Relaxed crystal structures

Hg3(AsO4)Br (P213), relaxed in r2SCAN:
{"group": "P2_13", "cell": {"a": 8.528}, "sites": [["Hg", "12b", 0.058, 0.3984, 0.3573], ["As", "4a", 0.4826, 0.4826, 0.4826], ["O", "4a", 0.3689, 0.3689, 0.3689], ["O", "12b", 0.1034, 0.125, 0.398], ["Br", "4a", 0.7393, 0.7393, 0.7393]]}

Hg3(AsO4)Cl (P213), relaxed in r2SCAN:
{"group": "P2_13", "cell": {"a": 8.464}, "sites": [["Hg", "12b", 0.0539, 0.3995, 0.3542], ["As", "4a", 0.4807, 0.4807, 0.4807], ["O", "4a", 0.3665, 0.3665, 0.3665], ["O", "12b", 0.1006, 0.1264, 0.3965], ["Cl", "4a", 0.7336, 0.7336, 0.7336]]}

K4As2O7Br2 (C2), relaxed in r2SCAN:
{"group": "C2", "cell": {"a": 10.156, "b": 6.373, "c": 10.71, "beta": 112.48}, "sites": [["As", "4c", 0.0246, 0, 0.1593], ["O", "2a", 0, 0.1242, 0], ["O", "4c", 0.161, 0.8306, 0.1944], ["O", "4c", 1.0597, 0.2078, 0.2602], ["O", "4c", 0.8704, 0.8822, 0.1371], ["K", "4c", 0.3528, 0.9714, 0.0905], ["K", "4c", 0.769, -0.0195, 0.3262], ["Br", "4c", 0.3821, 0.9698, 0.4137]]}

K4As2O7I2 (C2), relaxed in r2SCAN:
{"group": "C2", "cell": {"a": 10.027, "b": 6.473, "c": 11.741, "beta": 110.6}, "sites": [["As", "4c", 0.0166, 0, 0.1437], ["O", "2a", 0, 0.1188, 0], ["O", "4c", 0.1549, 0.8357, 0.1806], ["O", "4c", 0.0447, 0.2077, 0.2322], ["O", "4c", 0.8615, 0.8816, 0.122], ["K", "4c", 0.3485, 0.9744, 0.0858], ["K", "4c", 0.7519, 0.9825, 0.2899], ["I", "4c", 0.3704, 0.9753, 0.4053]]}

K2VAsO5 (Pma2), relaxed in r2SCAN:
{"group": "Pma2", "cell": {"a": 5.456, "b": 10.735, "c": 5.274}, "sites": [["V", "2c", 0.25, 0.9072, 0.476], ["O", "2c", 0.25, 0.8939, 0.1638], ["O", "2c", 0.25, 0.7712, 0.6101], ["O", "2a", 0, 0, 0.5898], ["K", "2c", 0.25, 0.146, 0.958], ["As", "2c", 0.25, 0.3937, 0.5182], ["O", "2c", 0.25, 0.3882, 0.839], ["O", "2b", 0, 0.5, 0.4298], ["K", "2c", 0.25, 0.6191, 0.0269]]}

K2VAsO5 (Pma2), relaxed in r2SCAN:
{"group": "Pma2", "cell": {"a": 5.453, "b": 11.429, "c": 5.208}, "sites": [["V", "2c", 0.25, 0.9127, 0.476], ["O", "2c", 0.25, 0.9041, 0.1602], ["O", "2c", 0.25, 0.7831, 0.6081], ["O", "2a", 0, 0, 0.5909], ["K", "2c", 0.25, 0.1366, 0.9446], ["As", "2c", 0.25, 0.4115, 0.4825], ["O", "2c", 0.25, 0.3028, 0.2641], ["O", "2b", 0, 0.5, 0.3409], ["K", "2c", 0.25, 0.6649, 0.0805]]}

Cs2VAsO5 (Pma2), relaxed in r2SCAN:
{"group": "Pma2", "cell": {"a": 5.629, "b": 12.645, "c": 5.427}, "sites": [["V", "2c", 0.25, 0.9221, 0.476], ["O", "2c", 0.25, 0.9058, 0.1755], ["O", "2c", 0.25, 0.8077, 0.6156], ["O", "2a", 0, 0, 0.5733], ["Cs", "2c", 0.25, 0.1496, 0.9481], ["As", "2c", 0.25, 0.4186, 0.5509], ["O", "2c", 0.25, 0.3247, 0.3321], ["O", "2b", 0, 0.5, 0.4309], ["Cs", "2c", 0.25, 0.6563, 0.1002]]}

K2VAsO5 (P21/m), relaxed in r2SCAN:
{"group": "P2_1/m", "cell": {"a": 5.344, "b": 5.421, "c": 10.396, "beta": 91.29}, "sites": [["V", "2e", 0.4867, 0.25, 0.167], ["O", "2e", 0.1798, 0.25, 0.1452], ["O", "2e", 0.632, 0.25, 0.0307], ["O", "4f", 0.5896, 0.9925, 0.2646], ["As", "2e", 0.4966, 0.75, 0.374], ["O", "2e", 0.1806, 0.75, 0.3672], ["K", "2e", 0.9952, 0.25, 0.3825], ["K", "2e", 0.9468, 0.75, 0.1132]]}

K2VAsO5 (Pmc21), relaxed in r2SCAN:
{"group": "Pmc2_1", "cell": {"a": 5.443, "b": 5.219, "c": 10.545}, "sites": [["V", "2a", 0, 0.4588, 0.16], ["O", "2a", 0, 0.1421, 0.1496], ["O", "2a", 0, 0.5789, 0.0154], ["O", "4c", 0.2624, 0.5681, 0.2455], ["As", "2b", 0.5, 0.4796, 0.3624], ["O", "2b", 0.5, 0.1574, 0.3604], ["K", "2a", 0, 0.9555, 0.3916], ["K", "2b", 0.5, 0.9623, 0.1215]]}

K2VAsO5 (Pm), relaxed in r2SCAN:
{"group": "Pm", "cell": {"a": 10.524, "b": 5.453, "c": 10.651, "beta": 89.2}, "sites": [["V", "1a", 0.235, 0, 0.157], ["O", "1a", 0.0785, 0, 0.1423], ["O", "1a", 0.303, 0, 0.0194], ["O", "2c", 0.2892, 0.2503, 0.2507], ["V", "1b", 0.2296, 0.5, 0.3428], ["O", "1b", 0.0723, 0.5, 0.3544], ["O", "1b", 0.2899, 0.5, 0.4824], ["As", "1a", 0.2672, 0, 0.6466], ["O", "1a", 0.4275, 0, 0.6395], ["O", "2c", 0.2231, 0.2507, 0.7551], ["As", "1b", 0.2688, 0.5, 0.862], ["O", "1b", 0.4295, 0.5, 0.8626], ["V", "1a", 0.732, 0, 0.149], ["O", "1a", 0.5754, 0, 0.1377], ["O", "1a", 0.7976, 0, 0.0077], ["O", "2c", 0.7855, 0.2615, 0.2346], ["As", "1b", 0.7401, 0.5, 0.3513], ["O", "1b", 0.581, 0.5, 0.3491], ["V", "1a", 0.7771, 0, 0.6481], ["O", "1a", 0.9346, 0, 0.6373], ["O", "1a", 0.7218, 0, 0.5037], ["O", "2c", 0.7211, 0.2617, 0.7321], ["As", "1b", 0.7611, 0.5, 0.8473], ["O", "1b", 0.9211, 0.5, 0.8485], ["K", "1a", 0.4919, 0, 0.39], ["K", "1a", 0.9606, 0, 0.3809], ["K", "1b", 0.4871, 0.5, 0.1132], ["K", "1b", 0.9718, 0.5, 0.1007], ["K", "1a", 0.0266, 0, 0.879], ["K", "1a", 0.5184, 0, 0.8721], ["K", "1b", 0.0417, 0.5, 0.6241], ["K", "1b", 0.5091, 0.5, 0.6194]]}

K2VAsO5 (Pma2), relaxed in r2SCAN:
{"group": "Pma2", "cell": {"a": 5.443, "b": 22.194, "c": 5.263}, "sites": [["V", "2c", 0.25, 0.9551, 0.476], ["O", "2c", 0.25, 0.9492, 0.1631], ["O", "2c", 0.25, 0.889, 0.6081], ["O", "2a", 0, 0, 0.591], ["K", "2c", 0.25, 0.0711, 0.9573], ["As", "2c", 0.25, 0.1884, 0.5158], ["O", "2c", 0.25, 0.1884, 0.8372], ["O", "4d", 0.4902, 0.2407, 0.4257], ["V", "2c", 0.25, 0.7154, 0.5322], ["O", "2c", 0.25, 0.7088, 0.8443], ["O", "2c", 0.25, 0.6495, 0.3954], ["K", "2c", 0.25, 0.8186, 0.0383], ["K", "2c", 0.25, 0.3096, 0.0537], ["As", "2c", 0.25, 0.4542, 0.5376], ["O", "2c", 0.25, 0.3987, 0.7559], ["O", "2b", 0, 0.5, 0.6771], ["K", "2c", 0.25, 0.5857, 0.9333]]}

K2VAsO5 (Pm), relaxed in r2SCAN:
{"group": "Pm", "cell": {"a": 5.258, "b": 5.441, "c": 22.187, "beta": 87.69}, "sites": [["V", "1a", 0.476, 0, 0.9551], ["O", "1a", 0.1653, 0, 0.9479], ["O", "1a", 0.6329, 0, 0.8907], ["O", "2c", 0.5778, 0.247, 0.0026], ["V", "1b", 0.4537, 0.5, 0.0454], ["O", "1b", 0.139, 0.5, 0.0506], ["O", "1b", 0.5666, 0.5, 0.1131], ["K", "1a", 0.9413, 0, 0.0665], ["K", "1b", 0.9376, 0.5, 0.9269], ["As", "1a", 0.4819, 0, 0.1876], ["O", "1a", 0.8027, 0, 0.1875], ["O", "2c", 0.3846, 0.2389, 0.2416], ["V", "1b", 0.4871, 0.5, 0.2837], ["O", "1b", 0.8001, 0.5, 0.2882], ["O", "1b", 0.3521, 0.5, 0.3516], ["K", "1b", 0.0101, 0.5, 0.1763], ["K", "1a", -0.0144, 0, 0.3034], ["As", "1a", 0.5275, 0, 0.4652], ["O", "1a", 0.7326, 0, 0.4055], ["O", "2c", 0.6795, 0.2498, 0.5084], ["As", "1b", 0.5449, 0.5, 0.5553], ["O", "1b", 0.7629, 0.5, 0.6089], ["K", "1a", 0.9821, 0, 0.5824], ["K", "1b", 0.8831, 0.5, 0.4092], ["As", "1a", 0.5618, 0, 0.7042], ["O", "1a", 0.8804, 0, 0.7084], ["O", "2c", 0.4536, 0.242, 0.7566], ["V", "1b", 0.5477, 0.5, 0.8008], ["O", "1b", 0.8588, 0.5, 0.8084], ["O", "1b", 0.3973, 0.5, 0.8673], ["K", "1b", 0.0666, 0.5, 0.6959], ["K", "1a", 0.0758, 0, 0.8224]]}
